Relaxed structures: Pd(001) on WC-ended W2C(110) (ζ-Fe2N structure)

The metal film is strained to fit the substrate, and the learned potential PET-MAD placed it. DFT then relaxed the substrate's upper half and the film's two nearest planes, with the rest of the film rigid.

The substrate's slab alone (36 C and 72 W atoms), relaxed in r2SCAN+rVV10:
108
Lattice="-7.6788 0 0 0 -15.5855 0 0 0 29.0953" pbc="T T F"
C -6.541 -14.371 5.5
C -2.702 -14.203 5.501
C -6.541 -9.176 5.5
C -2.702 -9.008 5.501
C -6.541 -3.981 5.5
C -2.702 -3.813 5.501
W -0.802 -15.007 5.801
W -4.642 -13.567 5.8
W -0.802 -9.812 5.801
W -4.642 -8.372 5.8
W -0.802 -4.616 5.801
W -4.642 -3.177 5.8
C -4.028 -11.696 6.342
C -0.188 -11.684 6.342
C -4.028 -6.501 6.342
C -0.188 -6.489 6.342
C -4.028 -1.305 6.342
C -0.188 -1.293 6.342
W -2.106 -12.524 6.637
W -5.946 -10.856 6.638
W -2.106 -7.329 6.637
W -5.946 -5.66 6.638
W -2.106 -2.133 6.637
W -5.946 -0.465 6.638
W -3.293 -15.217 7.41
W -7.132 -13.357 7.411
W -3.293 -10.022 7.41
W -7.132 -8.162 7.411
W -3.293 -4.827 7.41
W -7.132 -2.967 7.411
W -4.407 -12.568 8.35
W -0.568 -10.811 8.35
W -4.407 -7.373 8.35
W -0.568 -5.615 8.35
W -4.407 -2.178 8.35
W -0.568 -0.42 8.35
W -5.637 -15.181 9.237
W -1.797 -13.393 9.237
W -5.637 -9.985 9.237
W -1.797 -8.198 9.237
W -5.637 -4.79 9.237
W -1.797 -3.003 9.237
C -7.544 -14.261 9.292
C -3.704 -14.313 9.292
C -7.544 -9.065 9.292
C -3.704 -9.118 9.292
C -7.544 -3.87 9.292
C -3.704 -3.923 9.292
W -6.804 -12.566 10.249
C -4.875 -11.689 10.202
C -1.036 -11.689 10.202
W -2.965 -10.812 10.249
W -6.804 -7.371 10.249
C -4.875 -6.494 10.202
C -1.036 -6.494 10.202
W -2.965 -5.617 10.249
W -6.804 -2.176 10.249
C -4.875 -1.299 10.202
C -1.036 -1.299 10.202
W -2.965 -0.421 10.249
W -0.285 -15.178 11.167
W -4.124 -13.396 11.167
W -0.285 -9.983 11.167
W -4.124 -8.2 11.167
W -0.285 -4.788 11.167
W -4.124 -3.005 11.167
W -1.593 -12.557 12.064
W -5.432 -10.822 12.065
W -1.593 -7.362 12.064
W -5.432 -5.626 12.065
W -1.593 -2.167 12.064
W -5.432 -0.431 12.065
W -2.724 -15.263 13.007
C -4.648 -14.273 12.963
C -0.808 -14.3 12.963
W -6.564 -13.311 13.006
W -2.724 -10.068 13.007
C -4.648 -9.078 12.963
C -0.808 -9.105 12.963
W -6.564 -8.115 13.006
W -2.724 -4.873 13.007
C -4.648 -3.883 12.963
C -0.808 -3.91 12.963
W -6.564 -2.92 13.006
W -3.817 -12.563 13.974
W -7.656 -10.816 13.975
W -3.817 -7.368 13.974
W -7.656 -5.62 13.975
W -3.817 -2.172 13.974
W -7.656 -0.425 13.975
W -5.24 -15.113 14.722
W -1.401 -13.46 14.722
W -5.24 -9.918 14.722
W -1.401 -8.265 14.722
W -5.24 -4.722 14.722
W -1.401 -3.07 14.722
W -6.259 -12.518 15.49
W -2.421 -10.862 15.49
W -6.259 -7.322 15.49
W -2.421 -5.667 15.49
W -6.259 -2.127 15.49
W -2.421 -0.471 15.49
C -0.637 -11.85 15.749
C -0.637 -6.655 15.749
C -0.637 -1.46 15.749
C -4.476 -11.528 15.75
C -4.476 -6.333 15.75
C -4.476 -1.138 15.75

The strained film alone (64 Pd atoms), relaxed in r2SCAN+rVV10:
64
Lattice="-7.6788 0 0 0 -15.5855 0 0 0 29.0953" pbc="T T F"
Pd -6.647 -13.774 18.034
Pd -2.807 -13.774 18.034
Pd -4.727 -11.826 18.034
Pd -0.888 -11.826 18.034
Pd -6.647 -9.878 18.034
Pd -2.807 -9.878 18.034
Pd -4.727 -7.929 18.034
Pd -0.888 -7.929 18.034
Pd -6.647 -5.981 18.034
Pd -2.807 -5.981 18.034
Pd -4.727 -4.033 18.034
Pd -0.888 -4.033 18.034
Pd -6.647 -2.085 18.034
Pd -2.807 -2.085 18.034
Pd -4.727 -0.137 18.034
Pd -0.888 -0.137 18.034
Pd -4.727 -13.774 19.977
Pd -0.887 -13.774 19.977
Pd -6.646 -11.825 19.977
Pd -2.807 -11.825 19.977
Pd -4.727 -9.877 19.977
Pd -0.887 -9.877 19.977
Pd -6.646 -7.929 19.977
Pd -2.807 -7.929 19.977
Pd -4.727 -5.981 19.977
Pd -0.887 -5.981 19.977
Pd -6.646 -4.033 19.977
Pd -2.807 -4.033 19.977
Pd -4.727 -2.085 19.977
Pd -0.887 -2.085 19.977
Pd -6.646 -0.136 19.977
Pd -2.807 -0.136 19.977
Pd -6.645 -13.773 21.926
Pd -2.806 -13.773 21.926
Pd -4.725 -11.824 21.926
Pd -0.886 -11.824 21.926
Pd -6.645 -9.876 21.926
Pd -2.806 -9.876 21.926
Pd -4.725 -7.928 21.926
Pd -0.886 -7.928 21.926
Pd -6.645 -5.98 21.926
Pd -2.806 -5.98 21.926
Pd -4.725 -4.032 21.926
Pd -0.886 -4.032 21.926
Pd -6.645 -2.083 21.926
Pd -2.806 -2.083 21.926
Pd -4.725 -0.135 21.926
Pd -0.886 -0.135 21.926
Pd -4.725 -13.773 23.872
Pd -0.886 -13.773 23.872
Pd -6.645 -11.824 23.872
Pd -2.806 -11.824 23.872
Pd -4.725 -9.876 23.872
Pd -0.886 -9.876 23.872
Pd -6.645 -7.928 23.872
Pd -2.806 -7.928 23.872
Pd -4.725 -5.98 23.872
Pd -0.886 -5.98 23.872
Pd -6.645 -4.032 23.872
Pd -2.806 -4.032 23.872
Pd -4.725 -2.083 23.872
Pd -0.886 -2.083 23.872
Pd -6.645 -0.135 23.872
Pd -2.806 -0.135 23.872
